Relaxed point defects in In4As3P (P-43m)

Each is one defect in a periodic cell, named by the atoms that it adds and removes. Nearby atoms may have rearranged, and its site needn't be the most stable one. Unless it was free, the lattice is the bulk crystal's, which may come from another functional.

One interstitial Zn atom (As36In48P12Zn, charge +2), relaxed in r2SCAN+rVV10:
97
Lattice="6.032 12.0639 6.032 6.032 6.032 -12.0639 -6.032 12.0639 -6.032" pbc="T T T"
In 1.353 19.59 -16.617
In 1.441 16.583 -13.518
In 4.553 25.637 -13.54
In 4.552 19.585 -13.423
As 3.008 9.061 -12.059
P 0.004 12.077 -12.071
As 3.04 15.095 -12.074
P 0 18.124 -12.075
P 6.018 24.126 -12.067
P 6.028 12.068 -12.045
P 6.056 18.083 -12.036
As 3.001 21.139 -12.039
In 4.519 10.594 -10.578
In 1.49 13.558 -10.611
In -1.484 16.625 -10.608
In 4.552 16.616 -10.561
In 1.481 19.583 -10.569
In 7.521 19.593 -10.558
In 4.553 22.658 -10.557
As 0.035 15.118 -9.084
As 6.035 27.154 -9.072
As 3.009 6.045 -9.046
As -0.022 9.061 -9.037
As 6.004 9.08 -9.026
As 3.001 12.089 -9.037
As 9.028 12.096 -9.028
As 6.043 15.09 -9.04
As 3.026 18.107 -9.048
As 9.049 18.097 -9.044
As 0.015 21.123 -9.045
As 6.035 21.119 -9.041
As 3.022 24.145 -9.045
In -1.487 13.564 -7.669
In 4.521 7.53 -7.517
In 1.49 10.573 -7.531
In 7.511 10.595 -7.508
In 4.57 13.55 -7.525
In 1.494 16.635 -7.522
In 7.517 16.632 -7.505
In 4.556 19.589 -7.512
In 10.556 19.595 -7.517
In 1.495 22.664 -7.515
In 7.513 22.655 -7.516
In 4.557 25.627 -7.519
As 3.053 15.114 -6.061
P 0.023 18.132 -6.054
P 12.035 18.086 -6.051
As 3.023 3.026 -6.043
As 3.006 9.064 -6.011
P -0.049 12.117 -5.981
P 6.036 12.071 -6.027
As -2.997 15.067 -6.023
As 9.043 15.086 -6.031
P 6.04 18.117 -6.024
As 3.023 21.12 -6.041
In 1.486 7.497 -4.556
In 4.571 10.581 -4.551
In -1.482 16.749 -4.553
In 4.557 22.651 -4.574
In -1.488 10.433 -4.543
Zn -1.505 13.573 -4.534
In 1.635 13.562 -4.544
In 7.52 13.556 -4.548
In 4.578 16.627 -4.547
In 10.556 16.622 -4.547
In 1.493 19.612 -4.55
In 7.515 19.603 -4.539
As 3.036 6.033 -3.013
As 0.037 9.018 -2.987
As 3.051 12.043 -2.987
As -2.99 12.085 -3.043
As -0.012 15.064 -3.04
As 6.042 15.086 -3.016
As 3.01 18.092 -3.036
As -0.002 21.12 -3.018
As 2.992 24.108 -3.049
In 1.436 4.598 -1.528
In -1.488 7.502 -1.489
In 4.55 7.546 -1.493
In 1.492 10.586 -1.472
In 4.576 13.562 -1.479
In 7.517 16.622 -1.488
In 4.55 19.56 -1.49
In 1.471 22.654 -1.49
In 1.527 16.655 -1.441
As 3.025 9.055 0.005
P 6.039 12.068 0.002
As 3.02 15.066 0.003
P 6.032 18.092 0
As 2.988 21.085 -0.034
In 1.478 7.542 1.476
In 4.552 10.599 1.484
In 7.517 13.566 1.459
In 4.549 16.622 1.481
In 1.481 19.566 1.483
As 6.031 15.067 3.015
As 3.017 18.093 3.013

One interstitial Zn atom (As36In48P12Zn, charge +1, atomic moments summing to 0.6 μB), relaxed in r2SCAN+rVV10:
97
Lattice="6.032 12.0639 6.032 6.032 6.032 -12.0639 -6.032 12.0639 -6.032" pbc="T T T"
In 1.382 19.582 -16.616
In 4.543 13.535 -13.542
In 1.445 16.59 -13.516
In 4.551 19.579 -13.453
In 4.546 25.627 -13.538
As 3.01 9.051 -12.062
As 3.031 15.08 -12.061
P -0.011 18.118 -12.062
P 6.012 24.132 -12.055
P 6.019 12.067 -12.039
P 6.051 18.079 -12.042
As 3.001 21.128 -12.045
In 4.522 10.59 -10.576
In 1.487 13.547 -10.603
In 7.508 13.564 -10.585
In -1.486 16.618 -10.604
In 4.551 16.607 -10.568
In 1.476 19.579 -10.571
In 7.521 19.584 -10.566
In 4.547 22.651 -10.563
In 7.504 25.601 -10.575
As 0.025 15.103 -9.074
As 3.024 18.102 -9.051
As 6.022 27.14 -9.055
As -0.005 9.05 -9.045
As 6.009 9.068 -9.029
As 3.007 12.083 -9.045
As 9.028 12.085 -9.029
As 6.041 15.084 -9.041
As 0.008 21.117 -9.044
As 6.034 21.112 -9.045
As 3.013 24.132 -9.045
As 9.045 24.125 -9.047
In -1.492 13.555 -7.633
In 4.526 7.519 -7.515
In 1.483 10.587 -7.517
In 7.507 10.589 -7.507
In 4.563 13.546 -7.526
In 1.492 16.627 -7.525
In 7.516 16.622 -7.51
In 4.555 19.583 -7.517
In 10.56 19.584 -7.519
In 7.512 22.648 -7.515
In 1.487 22.651 -7.515
In 4.545 25.611 -7.514
As 3.045 15.104 -6.056
P 0.02 18.12 -6.052
P 0 6.03 -6.032
As 3.014 9.05 -6.02
P -0.035 12.099 -5.997
P 6.03 12.068 -6.026
As -3.022 15.088 -6.04
As 9.038 15.08 -6.029
P 6.038 18.107 -6.032
P 12.037 18.079 -6.048
As 3.02 21.111 -6.043
P 6.029 24.128 -6.036
In 1.493 7.501 -4.554
In 4.561 10.573 -4.551
In -1.484 16.716 -4.552
In 1.492 19.598 -4.553
In 4.555 22.634 -4.565
In -1.492 10.465 -4.544
In 7.514 13.55 -4.546
Zn -1.505 13.57 -4.533
In 1.601 13.56 -4.543
In 4.571 16.624 -4.549
In 10.561 16.609 -4.545
In 7.515 19.589 -4.547
As 3.038 6.029 -3.02
As 0.026 9.022 -2.993
As 3.043 12.043 -2.991
As -3.015 12.062 -3.018
As 0.006 15.085 -3.016
As 6.036 15.081 -3.016
As 3.019 18.096 -3.036
As 9.04 18.098 -3.017
As -0.006 21.108 -3.02
As 2.993 24.102 -3.043
In 1.443 4.59 -1.515
In 4.55 7.532 -1.494
In 1.491 10.577 -1.473
In 4.566 13.555 -1.476
In 7.514 16.616 -1.485
In 4.554 19.566 -1.496
In 1.469 22.641 -1.49
In 1.512 16.653 -1.45
As 3.024 9.045 0.004
P 6.032 12.059 0.001
As 3.021 15.068 0.006
As 9.047 15.079 -0.006
As 2.992 21.085 -0.026
In 4.549 10.586 1.483
In 7.508 13.554 1.466
In 4.548 16.621 1.483
As 3.016 12.058 3.016
As 6.024 15.064 3.012
